Relaxed structures: R-3 CaSnO3(01-12) on P-3m1 Hf2N2S(0001)

2 cells of CaSnO3(01-12) on 6 of Hf2N2S(0001), with [01-1-1] along [1-100]; the film is strained by +3.1% and −2.7% in the plane and +0.4% along its normal. The learned potential PET-MAD placed the film on the substrate, for up to three pairs of terminations. DFT then relaxed up to 6 Å on each side of the interface, with the rest of the substrate held and the rest of the film rigid, and the same atoms of each slab alone.

The interface (20 Ca, 48 Hf, 48 N, 60 O, 24 S and 20 Sn atoms), relaxed in r2SCAN+rVV10:
220
Lattice="0 6.1848 0 -10.7124 0 0 0 0 57.6" pbc="T T F"
N -7.142 2.063 6.555
N -3.571 2.063 6.555
N -0.001 2.063 6.555
N -8.928 5.155 6.555
N -5.357 5.155 6.555
N -1.786 5.155 6.555
Hf -8.928 1.032 7.088
Hf -5.357 1.032 7.088
Hf -1.786 1.032 7.088
Hf -7.142 4.124 7.088
Hf -3.571 4.124 7.088
Hf -0.001 4.124 7.088
S -10.711 0.003 8.983
S -7.14 0.003 8.983
S -3.57 0.003 8.983
S -8.926 3.095 8.983
S -5.355 3.095 8.983
S -1.784 3.095 8.983
Hf -7.143 2.062 10.868
Hf -3.572 2.062 10.868
Hf -0.001 2.062 10.868
Hf -8.928 5.154 10.868
Hf -5.357 5.154 10.868
Hf -1.787 5.154 10.868
N -8.927 1.031 11.318
N -5.356 1.031 11.318
N -1.785 1.031 11.318
N -7.142 4.123 11.318
N -3.571 4.123 11.318
N 0 4.123 11.318
N -7.142 2.062 13.038
N -3.571 2.062 13.038
N 0 2.062 13.038
N -8.927 5.154 13.038
N -5.356 5.154 13.038
N -1.785 5.154 13.038
Hf -8.927 1.031 13.482
Hf -5.356 1.031 13.482
Hf -1.785 1.031 13.482
Hf -7.142 4.123 13.482
Hf -3.571 4.123 13.482
Hf 0 4.123 13.482
S -7.142 0 15.375
S -3.571 0 15.375
S 0 0 15.375
S -8.927 3.092 15.375
S -5.356 3.092 15.375
S -1.785 3.092 15.375
Hf -7.142 2.062 17.267
Hf -3.571 2.062 17.267
Hf 0 2.062 17.267
Hf -8.927 5.154 17.267
Hf -5.356 5.154 17.267
Hf -1.785 5.154 17.267
N -8.927 1.031 17.711
N -5.356 1.031 17.711
N -1.785 1.031 17.711
N -7.142 4.123 17.711
N -3.571 4.123 17.711
N 0 4.123 17.711
N -7.142 2.062 19.431
N -3.571 2.062 19.431
N 0 2.062 19.431
N -8.927 5.154 19.431
N -5.356 5.154 19.431
N -1.785 5.154 19.431
Hf -8.927 1.031 19.876
Hf -5.356 1.031 19.876
Hf -1.785 1.031 19.876
Hf -7.142 4.123 19.876
Hf -3.571 4.123 19.876
Hf 0 4.123 19.876
S -7.142 0 21.768
S -3.571 0 21.768
S 0 0 21.768
S -8.927 3.092 21.768
S -5.356 3.092 21.768
S -1.785 3.092 21.768
Hf -7.142 2.062 23.66
Hf -3.571 2.062 23.66
Hf 0 2.062 23.66
Hf -8.927 5.154 23.66
Hf -5.356 5.154 23.66
Hf -1.785 5.154 23.66
N -8.927 1.031 24.105
N -5.356 1.031 24.105
N -1.785 1.031 24.105
N -7.142 4.123 24.105
N -3.571 4.123 24.105
N 0 4.123 24.105
N -7.11 2.052 25.832
N -3.593 2.076 25.848
N -0.022 2.064 25.817
N -1.801 5.143 25.806
N -8.901 5.156 25.805
N -5.355 5.156 25.848
Hf -8.921 1.032 26.239
Hf -10.709 4.126 26.227
Hf -5.343 1.024 26.318
Hf -1.817 1.018 26.269
Hf -7.125 4.116 26.273
Hf -3.577 4.138 26.301
S -8.879 3.096 28.019
S -0.017 6.161 27.986
S -7.098 0.012 28.239
S -3.514 0.008 28.22
S -1.908 3.155 28.205
S -5.409 3.133 28.405
Hf -10.66 2.079 29.61
Hf -9.058 5.175 29.744
Hf -1.685 5.119 30.234
Hf -7.226 1.942 30.303
Hf -3.42 1.963 30.297
N -1.5 0.985 30.421
N -10.628 4.028 30.381
N -9.118 0.975 30.479
Hf -5.49 5.095 30.456
N -7.525 4.089 30.609
N -5.265 0.95 30.668
N -3.598 4.185 30.874
O -2.93 1.979 32.319
O -7.273 2.06 32.343
O -1.35 5.087 32.417
Ca -0.25 1.049 32.526
O -6.127 5.042 32.522
Sn -8.04 3.994 32.682
Sn -3.035 3.99 32.934
Ca -5.285 1.182 32.981
O -9.242 5.6 33.302
O -9.764 2.949 33.419
O -3.841 5.634 33.867
O -4.476 3.016 34.097
Sn -0.094 4.554 34.211
Ca -8.293 1.273 34.396
Sn -5.561 4.643 34.52
Ca -2.745 1.271 34.6
O -1.79 3.493 34.565
O -7.355 3.692 34.624
O -0.701 0.355 34.797
O -6.279 0.372 34.973
O -10.241 4.649 36.221
O -4.919 4.693 36.436
O -9.154 1.458 36.531
O -3.801 1.466 36.576
Ca -2.86 3.764 36.644
Ca -8.217 3.759 36.721
Sn -0.177 0.42 36.816
Sn -5.556 0.468 36.887
O -6.619 2.073 37.533
O -1.263 2.073 37.533
O -7.16 5.58 37.696
O -1.804 5.58 37.696
Sn -8.225 1.022 38.397
Sn -2.869 1.022 38.397
Ca -5.565 3.892 38.525
Ca -0.209 3.892 38.525
O -9.981 0.009 38.686
O -4.625 0.009 38.686
O -8.876 2.986 38.941
O -3.52 2.986 38.941
O -7.58 1.086 40.349
O -2.224 1.086 40.349
O -6.474 4.063 40.603
O -1.118 4.063 40.603
Ca -5.533 0.181 40.764
Ca -0.177 0.181 40.764
Sn -8.232 3.051 40.893
Sn -2.876 3.051 40.893
O -9.297 4.678 41.592
O -3.941 4.678 41.592
O -9.838 2.001 41.755
O -4.482 2.001 41.755
Sn -5.547 3.627 42.456
Sn -0.19 3.627 42.456
Ca -8.243 0.312 42.584
Ca -2.887 0.312 42.584
O -7.303 2.614 42.745
O -1.947 2.614 42.745
O -6.198 5.592 42.999
O -0.842 5.592 42.999
O -10.258 3.691 44.408
O -4.902 3.691 44.408
O -9.152 0.484 44.662
O -3.796 0.484 44.662
Ca -8.211 2.786 44.823
Ca -2.855 2.786 44.823
Sn -5.554 5.657 44.952
Sn -0.198 5.657 44.952
O -6.619 1.099 45.651
O -1.263 1.099 45.651
O -7.16 4.606 45.814
O -1.804 4.606 45.814
Sn -8.221 0.039 46.521
Sn -2.865 0.039 46.521
Ca -5.548 2.923 46.595
Ca -0.191 2.923 46.595
O -9.978 5.21 46.796
O -4.622 5.21 46.796
O -8.893 1.983 47.071
O -3.537 1.983 47.071
O -7.607 0.075 48.486
O -2.251 0.075 48.486
O -6.487 3.075 48.593
O -1.131 3.075 48.593
Ca -5.489 5.44 48.901
Ca -0.132 5.44 48.901
Sn -8.223 2.061 49.019
Sn -2.866 2.061 49.019
O -9.233 3.722 49.728
O -3.877 3.722 49.728
O -9.822 1.071 49.956
O -4.466 1.071 49.956
Sn -5.608 2.732 50.417
Sn -0.252 2.732 50.417
O -7.216 1.578 50.801
O -1.86 1.578 50.801
Ca -8.102 5.561 50.776
Ca -2.746 5.561 50.776
O -6.156 4.529 51.047
O -0.799 4.529 51.047

The strained slab of R-3 CaSnO3(01-12) alone (20 Ca, 60 O and 20 Sn atoms), relaxed in r2SCAN+rVV10:
100
Lattice="0 6.1848 0 -10.7124 0 0 0 0 32" pbc="T T F"
O -7.609 2.138 6.636
O -2.254 2.138 6.636
Ca -5.672 1.098 6.912
Ca -0.317 1.097 6.912
O -6.566 5.085 6.88
O -1.21 5.085 6.88
Sn -8.166 3.927 7.269
Sn -2.81 3.927 7.269
O -9.307 5.587 7.718
O -3.95 5.587 7.718
O -9.896 2.942 7.947
O -4.54 2.942 7.947
Sn -5.549 4.603 8.654
Sn -0.192 4.603 8.654
Ca -8.285 1.217 8.78
Ca -2.93 1.217 8.78
O -7.288 3.599 9.085
O -1.932 3.599 9.085
O -6.168 0.404 9.194
O -0.812 0.404 9.194
O -10.234 4.683 10.596
O -4.878 4.684 10.596
O -9.156 1.448 10.88
O -3.8 1.448 10.88
Ca -8.229 3.737 11.086
Ca -2.873 3.737 11.086
Sn -5.553 0.437 11.158
Sn -0.197 0.437 11.157
O -6.615 2.055 11.861
O -1.259 2.055 11.861
O -7.157 5.562 12.024
O -1.8 5.562 12.024
Sn -8.221 1.004 12.724
Sn -2.865 1.004 12.724
Ca -5.561 3.874 12.852
Ca -0.205 3.874 12.852
O -9.977 6.176 13.013
O -4.621 6.176 13.013
O -8.872 2.969 13.268
O -3.516 2.969 13.268
O -7.576 1.068 14.676
O -2.22 1.068 14.676
O -6.47 4.046 14.931
O -1.114 4.046 14.931
Ca -5.529 0.163 15.091
Ca -0.173 0.163 15.091
Sn -8.228 3.034 15.221
Sn -2.872 3.034 15.221
O -9.293 4.661 15.92
O -3.937 4.661 15.92
O -9.835 1.983 16.083
O -4.478 1.983 16.083
Sn -5.543 3.61 16.783
Sn -0.187 3.61 16.783
Ca -8.239 0.295 16.911
Ca -2.883 0.295 16.911
O -7.299 2.597 17.072
O -1.943 2.597 17.072
O -6.194 5.574 17.327
O -0.838 5.574 17.327
O -10.254 3.674 18.735
O -4.898 3.674 18.735
O -9.148 0.466 18.989
O -3.792 0.466 18.989
Ca -8.207 2.769 19.15
Ca -2.851 2.769 19.15
Sn -5.55 5.639 19.279
Sn -0.194 5.639 19.279
O -6.615 1.081 19.979
O -1.259 1.081 19.979
O -7.157 4.589 20.141
O -1.8 4.589 20.141
Sn -8.217 0.021 20.849
Sn -2.861 0.021 20.849
Ca -5.544 2.906 20.923
Ca -0.187 2.906 20.923
O -9.974 5.193 21.123
O -4.618 5.193 21.123
O -8.889 1.965 21.399
O -3.533 1.965 21.399
O -7.603 0.058 22.813
O -2.247 0.058 22.813
O -6.483 3.058 22.921
O -1.127 3.058 22.921
Ca -5.485 5.422 23.228
Ca -0.129 5.422 23.228
Sn -8.219 2.044 23.346
Sn -2.862 2.044 23.346
O -9.229 3.704 24.055
O -3.873 3.704 24.055
O -9.818 1.054 24.283
O -4.462 1.054 24.283
Sn -5.604 2.715 24.745
Sn -0.248 2.715 24.745
O -7.212 1.56 25.128
O -1.856 1.56 25.128
Ca -8.098 5.543 25.104
Ca -2.742 5.543 25.104
O -6.152 4.511 25.375
O -0.795 4.511 25.375
